Relaxed structures from a DFT study of 1,2,4-triazole adsorbed on TiN(111), with a full layer of O in the places of the next N

They can include metastable forms and reference structures, such as a clean host or a free molecule. Learned potentials proposed many of the starting structures, and made any amorphous part.

A slab (C2H3N39O24Ti48), relaxed in r2SCAN+rVV10 with the first 48 atoms held:
116
Lattice="10.3475 0 0 -5.1737 8.9612 0 0 0 30" pbc="T T F"
O 1.725 0 5
O 6.898 0 5
O -0.862 1.494 5
O 4.311 1.494 5
O 1.725 2.987 5
O 6.898 2.987 5
O -0.862 4.481 5
O 4.311 4.481 5
O -3.449 5.974 5
O 1.725 5.974 5
O -0.862 7.468 5
O 4.311 7.468 5
Ti 3.449 0 5.95
Ti 8.623 0 5.95
Ti 0.862 1.494 5.95
Ti 6.036 1.494 5.95
Ti -1.725 2.987 5.95
Ti 3.449 2.987 5.95
Ti 0.862 4.481 5.95
Ti 6.036 4.481 5.95
Ti -1.725 5.974 5.95
Ti 3.449 5.974 5.95
Ti -4.311 7.468 5.95
Ti 0.862 7.468 5.95
N 0 0 7.17
N 5.174 0 7.17
N 2.587 1.494 7.17
N 7.761 1.494 7.17
N 0 2.987 7.17
N 5.174 2.987 7.17
N -2.587 4.481 7.17
N 2.587 4.481 7.17
N 0 5.974 7.17
N 5.174 5.974 7.17
N -2.587 7.468 7.17
N 2.587 7.468 7.17
Ti 1.725 0 8.389
Ti 6.898 0 8.389
Ti -0.862 1.494 8.389
Ti 4.311 1.494 8.389
Ti 1.725 2.987 8.389
Ti 6.898 2.987 8.389
Ti -0.862 4.481 8.389
Ti 4.311 4.481 8.389
Ti -3.449 5.974 8.389
Ti 1.725 5.974 8.389
Ti -0.862 7.468 8.389
Ti 4.311 7.468 8.389
N 8.629 0 9.614
N 0.862 1.487 9.617
N 6.038 1.496 9.616
N -1.718 2.977 9.595
N 3.455 2.998 9.595
N 0.864 4.482 9.616
N 6.035 4.489 9.615
N -1.728 5.979 9.613
N 3.456 5.978 9.615
N -4.311 7.469 9.607
N 0.851 7.469 9.594
N -1.73 8.958 9.616
Ti 2.607 1.529 10.791
Ti 7.782 1.497 10.831
Ti -0.012 2.972 10.823
Ti 5.163 3.008 10.824
Ti -2.566 4.449 10.79
Ti 2.61 4.482 10.825
Ti -0.006 5.995 10.827
Ti 2.549 7.47 10.791
Ti -0.007 8.945 10.819
Ti 5.2 6.019 10.879
Ti -2.634 7.471 10.871
Ti -5.148 8.922 10.875
N 1.74 0.027 12.04
N -3.432 5.949 12.036
N -0.85 7.47 12.048
N 4.278 7.471 12.037
N -0.866 1.504 12.055
N 4.311 1.508 12.051
N 1.737 2.992 12.053
N 6.91 2.985 12.055
N -0.86 4.469 12.054
N 4.308 4.475 12.055
N 1.715 5.982 12.054
N 1.715 8.958 12.056
Ti 3.43 0.017 13.202
Ti 0.884 1.482 13.213
Ti 6.059 4.504 13.208
Ti -1.743 5.97 13.197
Ti 3.455 6.006 13.206
Ti 3.458 8.942 13.211
Ti 6.048 1.501 13.315
Ti 0.863 4.496 13.313
Ti -1.719 3.004 13.369
Ti 3.451 2.994 13.377
Ti 0.876 7.482 13.361
O 5.184 0.001 14.228
O 2.593 1.499 14.24
O 7.754 1.507 14.229
O -0.004 3 14.228
O 5.165 2.973 14.229
O -2.583 4.482 14.247
O 2.578 4.467 14.23
O 0.011 5.978 14.232
O 2.583 7.467 14.248
O 10.309 0.06 14.377
O 5.139 5.923 14.359
O -2.496 7.466 14.358
Ti -4.299 7.473 14.553
N -4.077 7.384 16.646
H -1.979 6.942 16.752
C -2.926 7.096 17.245
H 4.323 7.71 17.502
C 5.364 7.483 17.662
N -3.157 7.033 18.553
N 5.89 7.278 18.846
H -2.504 6.836 19.293

A slab (C2H3N39O24Ti48), relaxed in r2SCAN+rVV10 with the first 48 atoms held:
116
Lattice="10.3475 0 0 -5.1737 8.9612 0 0 0 30" pbc="T T F"
O 1.725 0 5
O 6.898 0 5
O -0.862 1.494 5
O 4.311 1.494 5
O 1.725 2.987 5
O 6.898 2.987 5
O -0.862 4.481 5
O 4.311 4.481 5
O -3.449 5.974 5
O 1.725 5.974 5
O -0.862 7.468 5
O 4.311 7.468 5
Ti 3.449 0 5.95
Ti 8.623 0 5.95
Ti 0.862 1.494 5.95
Ti 6.036 1.494 5.95
Ti -1.725 2.987 5.95
Ti 3.449 2.987 5.95
Ti 0.862 4.481 5.95
Ti 6.036 4.481 5.95
Ti -1.725 5.974 5.95
Ti 3.449 5.974 5.95
Ti -4.311 7.468 5.95
Ti 0.862 7.468 5.95
N 0 0 7.17
N 5.174 0 7.17
N 2.587 1.494 7.17
N 7.761 1.494 7.17
N 0 2.987 7.17
N 5.174 2.987 7.17
N -2.587 4.481 7.17
N 2.587 4.481 7.17
N 0 5.974 7.17
N 5.174 5.974 7.17
N -2.587 7.468 7.17
N 2.587 7.468 7.17
Ti 1.725 0 8.389
Ti 6.898 0 8.389
Ti -0.862 1.494 8.389
Ti 4.311 1.494 8.389
Ti 1.725 2.987 8.389
Ti 6.898 2.987 8.389
Ti -0.862 4.481 8.389
Ti 4.311 4.481 8.389
Ti -3.449 5.974 8.389
Ti 1.725 5.974 8.389
Ti -0.862 7.468 8.389
Ti 4.311 7.468 8.389
N 8.629 0 9.614
N 0.862 1.487 9.615
N 6.037 1.497 9.616
N -1.718 2.978 9.595
N 3.456 3 9.594
N 0.864 4.483 9.616
N 6.035 4.488 9.616
N -1.727 5.979 9.614
N 3.456 5.978 9.616
N -4.312 7.467 9.607
N 0.851 7.469 9.595
N -1.73 8.957 9.615
Ti 2.608 1.531 10.784
Ti 7.782 1.498 10.829
Ti -0.009 2.972 10.821
Ti 5.162 3.01 10.828
Ti -2.568 4.448 10.789
Ti 2.613 4.482 10.828
Ti -0.007 5.995 10.829
Ti 2.549 7.468 10.789
Ti -0.009 8.946 10.821
Ti 5.2 6.019 10.886
Ti -2.635 7.471 10.873
Ti -5.147 8.921 10.873
N 1.746 0.037 12.025
N -3.429 5.943 12.034
N 4.275 7.47 12.034
N -0.868 1.504 12.052
N 4.311 1.508 12.051
N 1.737 2.993 12.052
N 6.908 2.985 12.057
N -0.862 4.469 12.057
N 4.309 4.477 12.06
N 1.718 5.981 12.057
N -0.851 7.468 12.051
N 1.715 8.956 12.057
Ti 3.423 0.013 13.197
Ti 0.887 1.477 13.198
Ti 6.058 4.503 13.213
Ti -1.752 5.975 13.206
Ti 3.458 6.004 13.213
Ti 3.464 8.938 13.206
Ti 6.049 1.503 13.321
Ti 0.864 4.496 13.321
Ti -1.716 3.005 13.371
Ti 3.452 2.993 13.363
Ti 0.874 7.484 13.371
O 5.182 0.003 14.228
O 7.756 1.506 14.226
O -0.001 2.995 14.228
O 5.164 2.968 14.235
O -2.583 4.478 14.245
O 2.575 4.463 14.234
O 0.012 5.976 14.226
O 2.583 7.469 14.245
O 2.587 1.492 14.262
O -2.528 7.472 14.349
O -0.025 0.053 14.351
O 5.143 5.921 14.406
Ti -4.311 7.468 14.652
H 2.173 0.717 16.404
N -4.085 7.84 16.712
C -3.43 8.942 17.076
H 5.37 6.311 17.934
C 5.917 7.237 17.886
N 1.773 0.008 18.404
N -4.028 7.899 18.945
H 2.191 0.703 19.002

A slab (C2H3N39O24Ti48), relaxed in r2SCAN+rVV10 with the first 48 atoms held:
116
Lattice="10.3475 0 0 -5.1737 8.9612 0 0 0 30" pbc="T T F"
O 1.725 0 5
O 6.898 0 5
O -0.862 1.494 5
O 4.311 1.494 5
O 1.725 2.987 5
O 6.898 2.987 5
O -0.862 4.481 5
O 4.311 4.481 5
O -3.449 5.974 5
O 1.725 5.974 5
O -0.862 7.468 5
O 4.311 7.468 5
Ti 3.449 0 5.95
Ti 8.623 0 5.95
Ti 0.862 1.494 5.95
Ti 6.036 1.494 5.95
Ti -1.725 2.987 5.95
Ti 3.449 2.987 5.95
Ti 0.862 4.481 5.95
Ti 6.036 4.481 5.95
Ti -1.725 5.974 5.95
Ti 3.449 5.974 5.95
Ti -4.311 7.468 5.95
Ti 0.862 7.468 5.95
N 0 0 7.17
N 5.174 0 7.17
N 2.587 1.494 7.17
N 7.761 1.494 7.17
N 0 2.987 7.17
N 5.174 2.987 7.17
N -2.587 4.481 7.17
N 2.587 4.481 7.17
N 0 5.974 7.17
N 5.174 5.974 7.17
N -2.587 7.468 7.17
N 2.587 7.468 7.17
Ti 1.725 0 8.389
Ti 6.898 0 8.389
Ti -0.862 1.494 8.389
Ti 4.311 1.494 8.389
Ti 1.725 2.987 8.389
Ti 6.898 2.987 8.389
Ti -0.862 4.481 8.389
Ti 4.311 4.481 8.389
Ti -3.449 5.974 8.389
Ti 1.725 5.974 8.389
Ti -0.862 7.468 8.389
Ti 4.311 7.468 8.389
N 8.63 0.011 9.595
N 0.862 1.501 9.615
N 6.038 1.496 9.616
N -1.718 2.991 9.615
N 3.446 2.993 9.614
N 0.863 4.481 9.607
N 6.024 4.481 9.595
N -1.719 5.974 9.613
N 3.444 5.97 9.617
N -4.311 7.47 9.616
N 0.862 7.462 9.615
N -1.719 8.952 9.594
Ti -0.01 0.021 10.825
Ti 2.607 1.462 10.791
Ti 7.785 1.495 10.825
Ti 5.166 3.008 10.831
Ti 7.723 4.482 10.791
Ti 5.166 5.957 10.822
Ti -2.566 7.473 10.827
Ti 2.608 7.503 10.79
Ti -0.011 8.948 10.819
Ti 0.026 3.032 10.88
Ti 2.54 4.484 10.874
Ti 0.026 5.935 10.871
N 1.744 2.961 12.037
N -0.892 4.484 12.037
N 1.74 6.001 12.04
N -0.867 7.48 12.048
N 6.911 0.008 12.05
N 4.313 1.484 12.055
N 9.482 1.488 12.056
N 6.891 2.996 12.055
N 4.322 4.483 12.055
N 6.887 5.97 12.054
N 4.309 7.481 12.053
N -3.438 8.957 12.054
Ti 0.887 1.515 13.207
Ti -1.716 3.018 13.209
Ti 3.428 2.986 13.21
Ti -1.719 5.956 13.2
Ti 3.428 5.988 13.212
Ti 0.886 7.461 13.201
Ti 6.037 1.508 13.314
Ti -4.298 7.476 13.313
Ti 3.455 0.019 13.36
Ti 8.628 0.005 13.377
Ti 6.048 4.494 13.37
O 5.169 0.009 14.23
O 2.589 1.49 14.248
O 7.752 1.479 14.229
O 5.188 2.988 14.228
O -2.588 4.484 14.245
O 5.186 5.977 14.227
O -2.589 7.48 14.232
O 2.588 7.475 14.241
O 5.166 8.946 14.231
O -0.027 2.93 14.364
O 2.657 4.478 14.372
O -0.045 6.054 14.359
Ti 0.86 4.494 14.551
N 0.721 4.672 16.645
H -0.493 6.437 16.773
C 0.038 5.633 17.259
H 1.817 3.02 17.483
C 1.212 3.895 17.655
N 0.131 5.421 18.569
N 0.873 4.322 18.848
H -0.27 5.961 19.318

A slab (C2H3N39O24Ti48), relaxed in r2SCAN+rVV10 with the first 48 atoms held:
116
Lattice="10.3475 0 0 -5.1737 8.9612 0 0 0 30" pbc="T T F"
O 1.725 0 5
O 6.898 0 5
O -0.862 1.494 5
O 4.311 1.494 5
O 1.725 2.987 5
O 6.898 2.987 5
O -0.862 4.481 5
O 4.311 4.481 5
O -3.449 5.974 5
O 1.725 5.974 5
O -0.862 7.468 5
O 4.311 7.468 5
Ti 3.449 0 5.95
Ti 8.623 0 5.95
Ti 0.862 1.494 5.95
Ti 6.036 1.494 5.95
Ti -1.725 2.987 5.95
Ti 3.449 2.987 5.95
Ti 0.862 4.481 5.95
Ti 6.036 4.481 5.95
Ti -1.725 5.974 5.95
Ti 3.449 5.974 5.95
Ti -4.311 7.468 5.95
Ti 0.862 7.468 5.95
N 0 0 7.17
N 5.174 0 7.17
N 2.587 1.494 7.17
N 7.761 1.494 7.17
N 0 2.987 7.17
N 5.174 2.987 7.17
N -2.587 4.481 7.17
N 2.587 4.481 7.17
N 0 5.974 7.17
N 5.174 5.974 7.17
N -2.587 7.468 7.17
N 2.587 7.468 7.17
Ti 1.725 0 8.389
Ti 6.898 0 8.389
Ti -0.862 1.494 8.389
Ti 4.311 1.494 8.389
Ti 1.725 2.987 8.389
Ti 6.898 2.987 8.389
Ti -0.862 4.481 8.389
Ti 4.311 4.481 8.389
Ti -3.449 5.974 8.389
Ti 1.725 5.974 8.389
Ti -0.862 7.468 8.389
Ti 4.311 7.468 8.389
N 8.628 0 9.615
N 0.863 1.488 9.616
N 6.037 1.495 9.611
N -1.72 2.981 9.593
N 3.454 2.995 9.594
N 0.864 4.482 9.611
N 6.036 4.488 9.614
N -1.727 5.979 9.614
N 3.455 5.978 9.615
N -4.311 7.47 9.607
N 0.855 7.468 9.594
N -1.729 8.96 9.616
Ti 2.603 1.525 10.8
Ti 7.778 1.504 10.827
Ti -0.015 2.98 10.82
Ti 5.161 3.002 10.82
Ti -2.569 4.454 10.797
Ti 2.606 4.476 10.821
Ti 0 5.993 10.826
Ti 2.556 7.471 10.8
Ti 0.001 8.946 10.819
Ti 5.197 6.015 10.865
Ti -2.628 7.471 10.858
Ti -5.151 8.928 10.861
N -0.867 1.506 12.048
N 4.309 1.509 12.049
N 1.738 2.994 12.049
N 6.911 2.983 12.049
N 4.305 4.472 12.047
N -0.848 7.471 12.046
N 1.723 0 12.072
N -0.862 4.469 12.05
N -3.446 5.974 12.061
N 1.716 5.984 12.051
N 4.315 7.472 12.071
N 1.714 8.956 12.052
Ti 3.449 0.022 13.217
Ti 8.61 0.001 13.216
Ti 0.88 1.511 13.217
Ti 6.055 4.48 13.206
Ti -1.723 5.964 13.209
Ti 3.44 5.991 13.214
Ti 6.048 1.501 13.294
Ti 0.863 4.494 13.294
Ti -1.719 3.004 13.354
Ti 3.455 2.995 13.372
Ti 0.871 7.48 13.365
Ti -4.315 7.483 14.126
O 5.184 0.001 14.225
O 2.591 1.501 14.231
O 7.755 1.51 14.23
O -0.006 2.999 14.229
O 5.166 2.976 14.229
O -2.588 4.483 14.247
O 2.581 4.467 14.227
O 0.012 5.978 14.227
O 2.583 7.467 14.235
O -0.048 0.088 14.325
O 5.136 5.899 14.297
O -2.499 7.465 14.299
N 6.055 7.429 16.277
H -3.216 5.593 16.566
H 10.186 0.215 16.953
C 6.619 6.453 16.974
C 5.541 8.274 17.211
N 6.44 6.72 18.265
N 5.756 7.874 18.445
H 6.742 6.185 19.062

A slab (C2H3N39O24Ti48), relaxed in r2SCAN+rVV10 with the first 48 atoms held:
116
Lattice="10.3475 0 0 -5.1737 8.9612 0 0 0 30" pbc="T T F"
O 1.725 0 5
O 6.898 0 5
O -0.862 1.494 5
O 4.311 1.494 5
O 1.725 2.987 5
O 6.898 2.987 5
O -0.862 4.481 5
O 4.311 4.481 5
O -3.449 5.974 5
O 1.725 5.974 5
O -0.862 7.468 5
O 4.311 7.468 5
Ti 3.449 0 5.95
Ti 8.623 0 5.95
Ti 0.862 1.494 5.95
Ti 6.036 1.494 5.95
Ti -1.725 2.987 5.95
Ti 3.449 2.987 5.95
Ti 0.862 4.481 5.95
Ti 6.036 4.481 5.95
Ti -1.725 5.974 5.95
Ti 3.449 5.974 5.95
Ti -4.311 7.468 5.95
Ti 0.862 7.468 5.95
N 0 0 7.17
N 5.174 0 7.17
N 2.587 1.494 7.17
N 7.761 1.494 7.17
N 0 2.987 7.17
N 5.174 2.987 7.17
N -2.587 4.481 7.17
N 2.587 4.481 7.17
N 0 5.974 7.17
N 5.174 5.974 7.17
N -2.587 7.468 7.17
N 2.587 7.468 7.17
Ti 1.725 0 8.389
Ti 6.898 0 8.389
Ti -0.862 1.494 8.389
Ti 4.311 1.494 8.389
Ti 1.725 2.987 8.389
Ti 6.898 2.987 8.389
Ti -0.862 4.481 8.389
Ti 4.311 4.481 8.389
Ti -3.449 5.974 8.389
Ti 1.725 5.974 8.389
Ti -0.862 7.468 8.389
Ti 4.311 7.468 8.389
N 3.45 0.002 9.609
N 8.624 0.001 9.611
N 0.862 1.495 9.605
N 6.038 1.495 9.609
N -1.724 2.988 9.611
N 3.45 2.989 9.61
N 0.862 4.483 9.609
N 6.037 4.481 9.611
N -1.724 5.976 9.606
N 3.45 5.975 9.608
N -4.311 7.469 9.609
N 0.863 7.469 9.611
Ti 0.005 0.006 10.822
Ti 5.177 0.006 10.821
Ti 2.581 1.496 10.814
Ti 7.759 1.495 10.819
Ti 0.005 2.987 10.821
Ti 5.177 2.985 10.819
Ti -2.582 4.488 10.816
Ti 2.588 4.486 10.819
Ti -0.004 5.977 10.822
Ti 5.171 5.978 10.82
Ti -2.584 7.467 10.819
Ti 2.59 7.466 10.818
N 1.722 0.003 12.055
N 6.896 0.007 12.065
N -0.86 1.495 12.057
N 4.32 1.496 12.056
N 1.725 2.988 12.057
N 6.896 2.985 12.062
N -0.862 4.485 12.058
N 4.313 4.487 12.056
N -3.447 5.975 12.059
N 1.728 5.977 12.059
N -0.86 7.466 12.056
N 4.311 7.469 12.06
Ti 3.448 0.01 13.267
Ti 8.636 0.007 13.297
Ti 0.872 1.506 13.307
Ti -1.71 3.003 13.288
Ti 3.446 2.996 13.28
Ti 0.867 4.492 13.293
Ti 6.046 4.497 13.306
Ti -1.717 5.989 13.312
Ti 3.454 5.984 13.321
Ti -4.302 7.482 13.3
Ti 0.867 7.476 13.297
Ti 6.047 1.498 13.361
O 0.003 0.003 14.23
O 5.166 0.002 14.227
O 2.589 1.493 14.236
O 7.766 1.497 14.223
O 0.003 2.987 14.232
O 5.172 2.989 14.206
O -2.586 4.481 14.229
O 2.589 4.481 14.231
O -0.002 5.975 14.231
O 5.173 5.976 14.223
O -2.585 7.469 14.231
O 2.587 7.467 14.226
H 3.939 0.982 16.704
N 5.852 1.697 16.86
N 4.507 1.798 16.867
C 6.218 2.954 17.059
C 4.131 3.074 17.055
H 7.258 3.236 17.109
H 3.1 3.392 17.087
N 5.198 3.84 17.185

A slab (C2H3N39O24Ti48), relaxed in rev-vdW-DF2 with the first 48 atoms held:
116
Lattice="10.362 0 0 -5.181 8.9737 0 0 0 30.042" pbc="T T F"
O 1.727 0 5.007
O 6.908 0 5.007
O -0.863 1.496 5.007
O 4.317 1.496 5.007
O 1.727 2.991 5.007
O 6.908 2.991 5.007
O -0.863 4.487 5.007
O 4.317 4.487 5.007
O -3.454 5.982 5.007
O 1.727 5.982 5.007
O -0.863 7.479 5.007
O 4.317 7.479 5.007
Ti 3.454 0 5.958
Ti 8.635 0 5.958
Ti 0.863 1.496 5.958
Ti 6.045 1.496 5.958
Ti -1.727 2.991 5.958
Ti 3.454 2.991 5.958
Ti 0.863 4.487 5.958
Ti 6.045 4.487 5.958
Ti -1.727 5.982 5.958
Ti 3.454 5.982 5.958
Ti -4.317 7.479 5.958
Ti 0.863 7.479 5.958
N 0 0 7.18
N 5.181 0 7.18
N 2.591 1.496 7.18
N 7.772 1.496 7.18
N 0 2.991 7.18
N 5.181 2.991 7.18
N -2.591 4.487 7.18
N 2.591 4.487 7.18
N 0 5.982 7.18
N 5.181 5.982 7.18
N -2.591 7.479 7.18
N 2.591 7.479 7.18
Ti 1.727 0 8.401
Ti 6.908 0 8.401
Ti -0.863 1.496 8.401
Ti 4.317 1.496 8.401
Ti 1.727 2.991 8.401
Ti 6.908 2.991 8.401
Ti -0.863 4.487 8.401
Ti 4.317 4.487 8.401
Ti -3.454 5.982 8.401
Ti 1.727 5.982 8.401
Ti -0.863 7.479 8.401
Ti 4.317 7.479 8.401
N 8.641 0.001 9.627
N 0.862 1.49 9.627
N 6.046 1.499 9.629
N -1.72 2.982 9.609
N 3.461 3.004 9.608
N 0.866 4.49 9.629
N 6.043 4.495 9.629
N -1.729 5.988 9.627
N 3.461 5.986 9.629
N -4.318 7.478 9.62
N 0.852 7.479 9.609
N -1.732 8.97 9.627
Ti 2.611 1.532 10.799
Ti 7.791 1.5 10.844
Ti -0.008 2.978 10.837
Ti 5.17 3.013 10.844
Ti -2.572 4.456 10.804
Ti 2.614 4.489 10.844
Ti -0.006 6.002 10.844
Ti 2.554 7.479 10.804
Ti -0.007 8.961 10.837
Ti 5.205 6.025 10.898
Ti -2.635 7.481 10.885
Ti -5.156 8.936 10.885
N 1.748 0.036 12.038
N -3.435 5.952 12.048
N 4.281 7.48 12.047
N -0.869 1.505 12.067
N 4.317 1.509 12.067
N 1.739 2.998 12.067
N 6.917 2.99 12.073
N -0.862 4.477 12.072
N 4.316 4.485 12.076
N 1.721 5.99 12.073
N -0.853 7.479 12.067
N 1.718 8.97 12.072
Ti 3.426 0.015 13.213
Ti 0.89 1.48 13.213
Ti 6.069 4.511 13.232
Ti -1.756 5.981 13.222
Ti 3.463 6.016 13.232
Ti 3.467 8.948 13.222
Ti 6.056 1.505 13.341
Ti 0.866 4.501 13.341
Ti -1.718 3.006 13.385
Ti 3.459 2.999 13.374
Ti 0.872 7.493 13.385
O 5.186 0.003 14.256
O 2.589 1.494 14.288
O 7.768 1.506 14.254
O 0 2.998 14.256
O 5.172 2.975 14.262
O -2.587 4.486 14.27
O 2.581 4.471 14.262
O 0.011 5.985 14.254
O 2.588 7.48 14.27
O -0.022 0.045 14.376
O 5.155 5.938 14.439
O -2.541 7.482 14.376
Ti -4.315 7.483 14.742
H 2.193 0.809 16.387
N -4.054 7.936 16.797
C 1.779 0.092 17.102
C 5.986 7.379 18.005
H 5.446 6.444 18.106
N 1.827 0.178 18.434
H 2.249 0.909 18.999
N -3.964 8.095 19.034

A slab (C2H3N39O24Ti48), relaxed in vdW-DF2 with the first 48 atoms held:
116
Lattice="10.6041 0 0 -5.3021 9.1834 0 0 0 30.744" pbc="T T F"
O 1.768 0 5.124
O 7.069 0 5.124
O -0.883 1.531 5.124
O 4.418 1.531 5.124
O 1.768 3.061 5.124
O 7.069 3.061 5.124
O -0.883 4.592 5.124
O 4.418 4.592 5.124
O -3.535 6.122 5.124
O 1.768 6.122 5.124
O -0.883 7.653 5.124
O 4.418 7.653 5.124
Ti 3.534 0 6.098
Ti 8.837 0 6.098
Ti 0.883 1.531 6.098
Ti 6.186 1.531 6.098
Ti -1.768 3.061 6.098
Ti 3.534 3.061 6.098
Ti 0.883 4.592 6.098
Ti 6.186 4.592 6.098
Ti -1.768 6.122 6.098
Ti 3.534 6.122 6.098
Ti -4.418 7.653 6.098
Ti 0.883 7.653 6.098
N 0 0 7.348
N 5.302 0 7.348
N 2.651 1.531 7.348
N 7.953 1.531 7.348
N 0 3.061 7.348
N 5.302 3.061 7.348
N -2.651 4.592 7.348
N 2.651 4.592 7.348
N 0 6.122 7.348
N 5.302 6.122 7.348
N -2.651 7.653 7.348
N 2.651 7.653 7.348
Ti 1.768 0 8.597
Ti 7.069 0 8.597
Ti -0.883 1.531 8.597
Ti 4.418 1.531 8.597
Ti 1.768 3.061 8.597
Ti 7.069 3.061 8.597
Ti -0.883 4.592 8.597
Ti 4.418 4.592 8.597
Ti -3.535 6.122 8.597
Ti 1.768 6.122 8.597
Ti -0.883 7.653 8.597
Ti 4.418 7.653 8.597
N -1.76 3.052 9.826
N 3.542 3.075 9.825
N 0.872 7.654 9.826
N 6.185 7.652 9.838
N 8.84 0.001 9.851
N 0.883 1.527 9.851
N 6.187 1.533 9.857
N 0.885 4.594 9.857
N 6.185 4.596 9.853
N -1.769 6.125 9.852
N 3.538 6.124 9.854
N -1.77 9.181 9.851
Ti 7.984 1.544 11.099
Ti 2.681 1.582 11.055
Ti -0.022 3.042 11.092
Ti 5.278 3.086 11.099
Ti 7.978 4.544 11.06
Ti 2.684 4.583 11.099
Ti -0.004 6.156 11.098
Ti -2.719 7.655 11.148
Ti 2.597 7.651 11.06
Ti -5.266 9.126 11.148
Ti -0.006 9.155 11.092
Ti 5.338 6.184 11.162
N 1.799 0.054 12.297
N -0.888 1.539 12.349
N 4.414 1.546 12.348
N 1.783 3.065 12.348
N -3.506 6.074 12.307
N -0.875 7.653 12.349
N 4.362 7.654 12.307
N 7.082 3.062 12.353
N -0.888 4.578 12.354
N 4.418 4.59 12.359
N 1.762 6.133 12.353
N 1.758 9.173 12.354
Ti 3.498 0.004 13.505
Ti 0.906 1.501 13.505
Ti 6.203 4.631 13.528
Ti -1.806 6.132 13.515
Ti 3.56 6.157 13.529
Ti 3.563 9.155 13.515
Ti 6.197 1.541 13.616
Ti 0.887 4.607 13.617
Ti -1.761 3.079 13.789
Ti 3.535 3.062 13.774
Ti 0.896 7.668 13.789
O 2.653 1.534 14.608
O 7.955 1.552 14.568
O 5.283 3.044 14.576
O -0.012 3.068 14.573
O -2.644 4.586 14.589
O 2.646 4.567 14.576
O 0.017 6.135 14.568
O 2.643 7.656 14.589
O 0.012 9.177 14.572
O 0.002 0.004 14.689
O -2.648 7.657 14.688
O 5.297 6.114 14.76
Ti -4.414 7.66 15.192
H 2.26 0.835 16.799
N -4.106 8.187 17.268
C 1.86 0.145 17.531
C -4.407 7.665 18.508
H 5.661 6.742 18.645
N 1.939 0.275 18.864
H 2.371 1.015 19.397
N -3.973 8.406 19.514
